Relaxed structures: Pm-3m BaMoO3(110) on Pnma LaInO3(100)

2 cells of BaMoO3(110) on 1 of LaInO3(100), with [1-10] along [001]; the film is strained by +2.1% and +0.4% in the plane and −0.8% along its normal. The learned potential PET-MAD placed the film on the substrate, for up to three pairs of terminations. DFT then relaxed up to 6 Å on each side of the interface, with the rest of the substrate held and the rest of the film rigid, and the same atoms of each slab alone.

The interface (10 Ba, 14 In, 14 La, 10 Mo and 72 O atoms), relaxed in r2SCAN+rVV10:
120
Lattice="5.7234 0 0 0 8.2268 0 0 0 48" pbc="T T F"
O 3.78 0.142 6.929
O 3.778 3.973 6.928
O 0.653 2.057 7.522
La 3.011 6.172 7.588
In 5.638 0.11 7.87
In 5.637 4.004 7.87
La 2.931 2.059 7.993
O 5.314 6.168 7.963
O 1.694 4.598 8.936
O 1.693 7.744 8.936
O 4.659 0.428 9.723
O 4.656 3.676 9.719
La 0.122 6.171 10.416
O 2.215 2.056 10.455
In 2.838 0.021 10.754
In 2.838 4.093 10.755
O 3.464 6.17 10.925
La 5.637 2.055 11.13
O 1.121 4.61 11.955
O 1.121 7.731 11.955
O 3.982 0.496 12.567
O 3.982 3.617 12.567
La 2.772 6.17 13.428
O 0.654 2.057 13.476
In 0 0 13.746
In 0 4.113 13.746
O 5.069 6.17 14.017
La 2.951 2.057 14.065
O 1.741 4.61 14.925
O 1.741 7.731 14.925
O 4.603 0.496 15.538
O 4.603 3.617 15.538
O 2.208 2.057 16.446
La 0.089 6.17 16.399
In 2.862 0 16.717
In 2.862 4.113 16.717
La 5.634 2.057 17.035
O 3.516 6.17 16.987
O 1.121 4.61 17.896
O 1.121 7.731 17.896
O 3.982 0.496 18.508
O 3.982 3.617 18.508
O 0.654 2.057 19.416
La 2.772 6.17 19.369
In 0 0 19.687
In 0 4.113 19.687
La 2.951 2.057 20.005
O 5.069 6.17 19.957
O 1.741 4.61 20.866
O 1.741 7.731 20.866
O 4.609 0.486 21.465
O 4.609 3.627 21.465
O 2.209 2.056 22.393
La 0.087 6.17 22.368
In 2.869 4.124 22.639
In 2.87 8.216 22.639
La 5.621 2.057 22.956
O 3.517 6.17 22.983
O 1.177 4.613 23.856
O 1.179 7.725 23.857
O 4.015 0.531 24.36
O 4.015 3.582 24.361
O 0.565 2.056 25.446
La 2.806 6.17 25.404
In 5.708 4.142 25.556
In 5.708 8.198 25.555
O 5.116 6.17 25.707
La 2.937 2.056 25.878
O 1.713 4.364 26.857
O 1.713 7.975 26.858
O 4.354 0.291 27.178
O 4.355 3.822 27.178
Ba 0.029 6.17 28.408
Ba 0.04 2.056 28.521
O 2.747 2.056 28.483
Mo 2.904 4.169 28.52
O 2.999 6.17 28.493
Mo 2.905 8.17 28.52
O 4.267 0.017 29.941
O 4.266 4.095 29.941
O 1.412 4.181 29.859
O 1.412 8.158 29.86
O 0.018 2.056 31.302
Ba 2.858 2.056 31.319
Mo 5.722 4.123 31.301
Ba 2.857 6.169 31.341
O 5.71 6.169 31.305
Mo 5.722 8.216 31.301
O 4.3 0.004 32.74
O 1.444 4.117 32.715
O 4.3 4.108 32.74
O 1.444 8.222 32.715
Mo 2.869 -0.001 34.143
Ba 0.007 2.056 34.143
O 2.867 2.056 34.142
Mo 2.869 4.113 34.143
Ba 0.007 6.169 34.143
O 2.867 6.169 34.142
O 1.441 0.004 35.558
O 1.441 4.117 35.558
O 4.299 4.109 35.557
O 4.299 8.222 35.557
O 0.002 2.053 37.001
Ba 2.9 2.053 36.95
Mo 0.007 4.111 36.974
O 0.002 6.167 37.001
Ba 2.9 6.167 36.95
Mo 0.007 8.224 36.974
O 1.51 4.104 38.281
O 1.51 8.217 38.281
O 4.353 4.111 38.464
O 4.353 8.225 38.464
Mo 2.7 0.01 39.791
O 2.858 2.046 39.751
Mo 2.7 4.124 39.791
O 2.858 6.16 39.751
Ba 5.687 2.055 39.85
Ba 5.687 6.169 39.85
O 1.498 4.102 41.091
O 1.498 8.215 41.091

The strained slab of Pm-3m BaMoO3(110) alone (10 Ba, 10 Mo and 30 O atoms), relaxed in r2SCAN+rVV10:
50
Lattice="5.7234 0 0 0 8.2268 0 0 0 28" pbc="T T F"
O 1.439 4.112 7.107
O 1.438 8.226 7.109
Ba 5.708 2.066 8.233
Ba 5.708 6.179 8.233
Mo 2.736 0.015 8.348
O 2.867 2.054 8.35
Mo 2.736 4.129 8.347
O 2.867 6.167 8.35
O 4.346 0.004 9.666
O 4.346 4.117 9.666
O 1.543 4.106 9.905
O 1.543 8.219 9.905
Mo 5.696 0 11.14
O 5.713 2.056 11.127
Mo 5.696 4.114 11.139
O 5.713 6.17 11.127
Ba 2.861 2.058 11.177
Ba 2.861 6.172 11.177
O 1.417 0.002 12.622
O 4.277 0 12.552
O 1.418 4.115 12.622
O 4.277 4.114 12.552
Mo 2.886 0.002 13.996
Ba 0.024 2.058 13.995
O 2.884 2.058 13.994
Mo 2.886 4.115 13.996
Ba 0.024 6.171 13.995
O 2.884 6.171 13.994
O 1.458 0.006 15.41
O 1.458 4.12 15.41
O 4.316 4.111 15.409
O 4.316 8.224 15.409
Mo 0.024 0 16.826
Ba 2.917 2.056 16.802
Mo 0.024 4.113 16.826
Ba 2.917 6.169 16.802
O 0.019 2.056 16.854
O 0.019 6.169 16.854
O 1.527 4.106 18.133
O 1.527 8.22 18.133
O 4.369 0 18.316
O 4.369 4.114 18.316
Mo 2.717 0.013 19.643
O 2.874 2.049 19.604
Mo 2.717 4.126 19.643
O 2.874 6.162 19.604
Ba 5.704 2.058 19.703
Ba 5.704 6.171 19.703
O 1.514 4.104 20.943
O 1.514 8.217 20.943
